Relaxed crystal structures

FeMoO4 (P2/c), relaxed in r2SCAN+U:
{"group": "P2/c", "cell": {"a": 4.75, "b": 5.691, "c": 4.95, "beta": 90.42}, "sites": [["Fe", "2f", 0.5, 0.6768, 0.25], ["Mo", "2e", 0, 0.1863, 0.25], ["O", "4g", 0.2128, 0.1091, 0.563], ["O", "4g", 0.2548, 0.3763, 0.1047]]}

FeMoO4 (C2/m), relaxed in r2SCAN+U:
{"group": "C2/m", "cell": {"a": 9.848, "b": 9.013, "c": 7.655, "beta": 114.12}, "sites": [["Fe", "4g", 0, 0.1958, 0], ["Fe", "4i", 0.193, 0, 0.345], ["Mo", "4h", 0, 0.2164, 0.5], ["Mo", "4i", 0.7847, 0, 0.141], ["O", "8j", -0.0095, 0.1493, 0.2614], ["O", "4i", 0.85, 0, 0.9394], ["O", "8j", 0.1657, 0.3486, 0.0805], ["O", "4i", 0.8473, 0, 0.4141], ["O", "8j", 0.1516, 0.3342, 0.571]]}

Fe2Mo3O8 (Cm), relaxed in r2SCAN+U:
{"group": "Cm", "cell": {"a": 10.032, "b": 5.783, "c": 6.198, "beta": 122.48}, "sites": [["Fe", "2a", 0, 0, 0], ["Fe", "2a", 0.358, 0, 0.0609], ["Mo", "2a", 0.3877, 0, 0.5839], ["Mo", "4b", 0.1042, 0.283, 0.5832], ["O", "2a", 0.1168, 0, 0.8033], ["O", "2a", 0.1317, 0, 0.3798], ["O", "2a", 0.6048, 0, 0.3403], ["O", "2a", 0.6238, 0, 0.8574], ["O", "4b", 0.3478, 0.2407, 0.7914], ["O", "4b", 0.3757, 0.2378, 0.3506]]}

MoO2 (P21/c), no spin, relaxed in r2SCAN+U:
{"group": "P2_1/c", "cell": {"a": 5.558, "b": 4.894, "c": 5.649, "beta": 120.95}, "sites": [["Mo", "4e", 0.2288, 0.991, 0.0184], ["O", "4e", 0.1145, 0.2153, 0.2397], ["O", "4e", 0.3873, 0.6954, 0.2961]]}

MgFeMo2O8 (P2), relaxed in r2SCAN+U:
{"group": "P2", "cell": {"a": 4.719, "b": 5.695, "c": 4.92, "beta": 90.16}, "sites": [["Fe", "1c", 0.5, 0.6768, 0], ["Mg", "1d", 0.5, 0.3241, 0.5], ["Mo", "1a", 0, 0.1878, 0], ["Mo", "1b", 0, 0.8128, 0.5], ["O", "2e", 0.2145, 0.1075, 0.3101], ["O", "2e", 0.2146, 0.8913, 0.8127], ["O", "2e", 0.2553, 0.3759, 0.8472], ["O", "2e", 0.2561, 0.6217, 0.3554]]}

FeMoTeO6 (P21212), relaxed in r2SCAN+U:
{"group": "P2_12_12", "cell": {"a": 5.041, "b": 5.317, "c": 9.011}, "sites": [["Fe", "2a", 0, 0, 0.0292], ["Te", "2b", 0, 0.5, 0.2471], ["Mo", "2b", 0.5, 0, 0.3079], ["O", "4c", 0.2264, 0.3303, 0.112], ["O", "4c", 0.7656, 0.1751, 0.2066], ["O", "4c", 0.3496, 0.2119, 0.4227]]}

CaFeMo2O8 (P2), relaxed in r2SCAN+U:
{"group": "P2", "cell": {"a": 4.968, "b": 5.803, "c": 5.014, "beta": 89.67}, "sites": [["Fe", "1c", 0.5, 0.68, 0], ["Ca", "1d", 0.5, 0.2958, 0.5], ["Mo", "1a", 0, 0.173, 0], ["Mo", "1b", 0, 0.8002, 0.5], ["O", "2e", 0.1885, 0.0823, 0.3014], ["O", "2e", 0.2217, 0.879, 0.8011], ["O", "2e", 0.2457, 0.3668, 0.8749], ["O", "2e", 0.2454, 0.6207, 0.3487]]}

CdFeMo2O8 (P2), relaxed in r2SCAN+U:
{"group": "P2", "cell": {"a": 4.895, "b": 5.808, "c": 4.996, "beta": 89.98}, "sites": [["Fe", "1c", 0.5, 0.68, 0], ["Cd", "1d", 0.5, 0.3033, 0.5], ["Mo", "1a", 0, 0.1765, 0], ["Mo", "1b", 0, 0.8042, 0.5], ["O", "2e", 0.1962, 0.0884, 0.3045], ["O", "2e", 0.2175, 0.8831, 0.805], ["O", "2e", 0.2473, 0.3702, 0.8705], ["O", "2e", 0.2478, 0.624, 0.3481]]}

CaFeMo2O8 (P2/c), relaxed in r2SCAN+U:
{"group": "P2/c", "cell": {"a": 9.872, "b": 5.676, "c": 5.07, "beta": 87.69}, "sites": [["Fe", "2e", 0, 0.669, 0.25], ["Ca", "2f", 0.5, 0.7404, 0.25], ["Mo", "4g", 0.2408, 0.19, 0.2153], ["O", "4g", 0.3543, 0.0689, 0.4768], ["O", "4g", 0.3605, 0.3995, 0.1029], ["O", "4g", 0.1407, 0.1225, 0.9149], ["O", "4g", 0.1173, 0.3642, 0.3908]]}

MgFeMo2O8 (P2/c), relaxed in r2SCAN+U:
{"group": "P2/c", "cell": {"a": 9.443, "b": 5.693, "c": 4.918, "beta": 90.21}, "sites": [["Fe", "2e", 0, 0.6781, 0.25], ["Mg", "2f", 0.5, 0.675, 0.25], ["Mo", "4g", 0.2529, 0.1877, 0.2469], ["O", "4g", 0.3589, 0.1071, 0.5586], ["O", "4g", 0.3796, 0.3786, 0.0964], ["O", "4g", 0.1444, 0.109, 0.9355], ["O", "4g", 0.1241, 0.3758, 0.394]]}

MgFeMo2O8 (C2/m), relaxed in r2SCAN+U:
{"group": "C2/m", "cell": {"a": 10.261, "b": 9.421, "c": 7.043, "beta": 106.45}, "sites": [["Fe", "4g", 0.5, 0.1816, 0], ["Mg", "4i", 0.7979, 0.5, 0.6432], ["Mo", "4h", 0.5, 0.2502, 0.5], ["Mo", "4i", 0.7323, 0.5, 0.1001], ["O", "8j", 0.5436, 0.1533, 0.3047], ["O", "4i", 0.8573, 0.5, 0.9567], ["O", "8j", 0.6358, 0.3467, 0.0355], ["O", "4i", 0.3045, 0, 0.359], ["O", "8j", 0.6407, 0.3554, 0.6076]]}
